Relaxed structures from a DFT study of N on Te's site next to interstitial H in ZnTe (F-43m)

They can include metastable forms, forms that only their symmetry keeps from distorting, and reference structures, such as a clean host or a free molecule. Many lattices were held, and may come from another functional. Learned potentials proposed many of the starting structures, and made any amorphous part.

A supercell with the defect (1 H, 1 N, 31 Te and 32 Zn atoms), relaxed in r2SCAN:
65
Lattice="0 0 12.2279 0 12.2279 0 -12.2279 0 0" pbc="T T T"
Zn -6.088 0.031 0
Zn -9.179 3.041 0.068
Zn -3.085 9.167 0.067
Zn -2.845 3.274 0.46
H -1.175 4.922 1.192
Te -7.618 4.581 1.533
Te -1.529 10.716 1.53
Te -4.564 1.548 1.564
Te -10.821 1.625 1.568
Te -4.48 7.516 1.58
Te -10.65 7.682 1.558
Te -7.611 10.724 1.552
N -1.772 4.333 1.781
Zn -2.845 5.654 2.84
Zn -0.459 3.263 2.851
Zn -9.242 0.044 3.033
Zn -6.077 9.104 3.038
Zn -6.137 3.026 3.088
Zn -9.179 6.046 3.073
Zn -0.068 9.164 3.073
Zn -3.093 12.206 3.084
Te -10.821 4.545 4.489
Te -1.568 7.519 4.485
Te -7.682 1.513 4.601
Te -1.57 1.544 4.569
Te -4.564 4.55 4.566
Te -7.653 7.618 4.576
Te -10.721 10.689 4.574
Te -4.6 10.66 4.601
Zn -0.006 0.031 6.083
Zn -3.093 3.03 6.135
Zn -9.242 3.081 6.07
Zn -12.223 6.128 6.072
Zn -6.088 6.113 6.083
Zn -3.038 9.108 6.066
Zn -9.173 9.177 6.096
Zn -6.127 12.224 6.118
Te -7.611 4.562 7.618
Te -1.529 4.583 7.626
Te -10.698 7.639 7.63
Te -7.647 10.692 7.65
Te -1.551 10.727 7.615
Te -10.721 1.54 7.653
Te -4.6 1.513 7.682
Te -4.57 7.621 7.651
Zn -9.116 6.124 9.117
Zn -12.223 9.227 9.115
Zn -9.173 0.018 9.165
Zn -3.038 0.048 9.234
Zn -0.068 3.041 9.177
Zn -6.077 3.076 9.238
Zn -3.085 6.047 9.175
Zn -6.1 9.176 9.166
Te -7.653 1.538 10.724
Te -10.65 4.556 10.659
Te -7.618 7.638 10.704
Te -1.566 7.689 10.653
Te -10.698 10.712 10.702
Te -4.57 10.691 10.72
Te -1.568 1.629 10.823
Te -4.48 4.534 10.825
Zn -11.817 6.534 11.808
Zn -12.223 0.042 12.214
Zn -6.065 6.123 12.219
Zn -9.116 9.225 12.218

A supercell with the defect (1 H, 1 N, 31 Te and 32 Zn atoms), relaxed in HSE06:
65
Lattice="0 0 12.2279 0 12.2279 0 -12.2279 0 0" pbc="T T T"
Zn -9.181 3.039 0.07
Zn -3.085 9.164 0.069
Zn -2.844 3.274 0.462
H -1.179 4.923 1.191
Te -7.619 4.581 1.533
Te -1.53 10.717 1.53
Te -4.565 1.548 1.563
Te -10.824 1.627 1.573
Te -4.479 7.513 1.583
Te -10.648 7.686 1.559
Te -7.609 10.727 1.552
N -1.773 4.335 1.779
Zn -0.461 3.266 2.848
Zn -2.844 5.652 2.84
Zn -9.241 0.043 3.032
Zn -6.075 9.103 3.035
Zn -6.138 3.023 3.091
Zn -9.181 6.044 3.074
Zn -0.07 9.163 3.074
Zn -3.093 12.205 3.087
Te -10.824 4.541 4.487
Te -1.572 7.516 4.483
Te -7.684 1.511 4.603
Te -1.569 1.546 4.568
Te -4.565 4.55 4.566
Te -7.654 7.619 4.573
Te -10.722 10.689 4.572
Te -4.6 10.657 4.603
Zn -0.004 0.033 6.081
Zn -3.093 3.027 6.137
Zn -9.241 3.082 6.071
Zn -12.223 6.126 6.072
Zn -6.086 6.115 6.082
Zn -3.034 9.105 6.068
Zn -9.172 9.177 6.095
Zn -6.125 12.221 6.12
Te -7.609 4.562 7.615
Te -1.53 4.583 7.625
Te -10.699 7.64 7.629
Te -1.552 10.73 7.612
Te -10.722 1.542 7.653
Te -4.6 1.511 7.685
Te -4.569 7.621 7.652
Te -7.649 10.691 7.651
Zn -9.114 6.123 9.114
Zn -12.224 9.23 9.112
Zn -9.172 0.019 9.165
Zn -3.034 0.046 9.237
Zn -0.07 3.04 9.179
Zn -6.075 3.078 9.239
Zn -3.085 6.044 9.178
Zn -6.098 9.176 9.166
Te -1.567 7.693 10.649
Te -7.654 1.541 10.723
Te -10.648 4.555 10.655
Te -7.62 7.638 10.704
Te -10.699 10.713 10.702
Te -4.569 10.69 10.721
Te -1.572 1.631 10.826
Te -4.479 4.531 10.828
Zn -11.812 6.54 11.802
Zn -12.223 0.042 12.216
Zn -6.086 0.032 12.227
Zn -6.066 6.121 12.22
Zn -9.114 9.228 12.219

A supercell with the defect (1 H, 1 N, 31 Te and 32 Zn atoms), relaxed in PBEsol:
65
Lattice="0 0 12.2279 0 12.2279 0 -12.2279 0 0" pbc="T T T"
Zn -9.183 3.043 0.068
Zn -3.085 9.164 0.067
Zn -2.851 3.267 0.472
H -1.177 4.92 1.194
Te -7.618 4.579 1.534
Te -7.609 10.725 1.549
Te -1.53 10.716 1.53
Te -4.569 1.543 1.568
Te -10.825 1.627 1.571
Te -4.477 7.511 1.585
Te -10.642 7.691 1.555
N -1.78 4.324 1.79
Zn -2.851 5.642 2.847
Zn -0.47 3.257 2.857
Zn -9.241 0.043 3.03
Zn -6.076 9.104 3.035
Zn -6.142 3.022 3.091
Zn -9.183 6.046 3.071
Zn -0.068 9.162 3.07
Zn -3.095 12.201 3.086
Te -10.825 4.543 4.487
Te -1.57 7.514 4.482
Te -7.685 1.51 4.604
Te -1.576 1.541 4.573
Te -4.569 4.546 4.57
Te -7.653 7.619 4.572
Te -10.722 10.689 4.571
Te -4.6 10.656 4.603
Zn -0.005 0.032 6.082
Zn -3.095 3.028 6.141
Zn -9.241 3.084 6.071
Zn -12.224 6.126 6.071
Zn -6.089 6.116 6.083
Zn -3.033 9.107 6.066
Zn -9.172 9.179 6.092
Zn -6.127 12.222 6.12
Te -7.609 4.564 7.617
Te -1.53 4.583 7.626
Te -10.696 7.641 7.625
Te -4.567 7.622 7.65
Te -1.549 10.729 7.613
Te -10.722 1.543 7.652
Te -4.6 1.51 7.686
Te -7.647 10.692 7.65
Zn -9.113 6.132 9.114
Zn -12.216 9.231 9.111
Zn -9.172 0.021 9.163
Zn -3.033 0.047 9.235
Zn -0.068 3.043 9.18
Zn -6.076 3.079 9.238
Zn -3.085 6.047 9.178
Zn -6.096 9.178 9.164
Te -1.566 7.7 10.641
Te -7.653 1.542 10.723
Te -10.641 4.559 10.651
Te -7.612 7.638 10.703
Te -10.696 10.717 10.701
Te -4.567 10.692 10.72
Te -1.57 1.632 10.827
Te -4.477 4.529 10.831
Zn -11.806 6.551 11.791
Zn -12.224 0.043 12.216
Zn -6.089 0.031 12.225
Zn -6.063 6.12 12.222
Zn -9.113 9.227 12.21

A supercell with the defect (1 H, 1 N, 31 Te and 32 Zn atoms), relaxed in RPBE:
65
Lattice="0 0 12.2279 0 12.2279 0 -12.2279 0 0" pbc="T T T"
Zn -9.122 9.219 0.002
Zn -9.179 3.037 0.078
Zn -3.092 9.167 0.079
Zn -2.831 3.284 0.442
H -1.142 4.952 1.161
Te -7.611 4.582 1.532
Te -1.528 10.723 1.528
Te -10.823 1.625 1.579
Te -4.557 1.556 1.553
Te -4.479 7.512 1.595
Te -10.654 7.679 1.574
Te -7.607 10.727 1.552
N -1.741 4.36 1.753
Zn -0.436 3.273 2.84
Zn -2.831 5.672 2.83
Zn -9.24 0.039 3.031
Zn -6.081 9.104 3.037
Zn -6.134 3.024 3.09
Zn -9.179 6.036 3.076
Zn -0.078 9.164 3.077
Zn -3.094 12.209 3.084
Te -10.823 4.535 4.489
Te -1.579 7.516 4.484
Te -7.683 1.51 4.604
Te -1.562 1.553 4.561
Te -4.557 4.56 4.558
Te -7.659 7.619 4.576
Te -10.723 10.685 4.573
Te -4.6 10.658 4.603
Zn -0.004 0.037 6.077
Zn -3.094 3.03 6.133
Zn -9.24 3.083 6.075
Zn -12.218 6.132 6.07
Zn -6.084 6.119 6.078
Zn -3.035 9.106 6.071
Zn -9.178 9.175 6.101
Zn -6.125 12.223 6.119
Te -7.607 4.561 7.615
Te -1.528 4.586 7.619
Te -10.701 7.637 7.638
Te -1.553 10.731 7.61
Te -10.722 1.541 7.656
Te -4.6 1.511 7.684
Te -4.571 7.621 7.655
Te -7.649 10.691 7.651
Zn -9.122 6.112 9.123
Zn -0.01 9.222 9.12
Zn -9.178 0.013 9.166
Zn -3.035 0.043 9.235
Zn -0.078 3.037 9.177
Zn -6.081 3.077 9.238
Zn -3.092 6.035 9.175
Zn -6.107 9.173 9.169
Te -7.659 1.538 10.723
Te -10.654 4.54 10.663
Te -7.625 7.633 10.709
Te -1.586 7.687 10.655
Te -10.701 10.704 10.705
Te -4.571 10.686 10.72
Te -1.579 1.629 10.826
Te -4.479 4.519 10.829
Zn -11.834 6.522 11.82
Zn -12.218 0.044 12.21
Zn -6.084 0.036 12.223
Zn -6.06 6.126 12.216
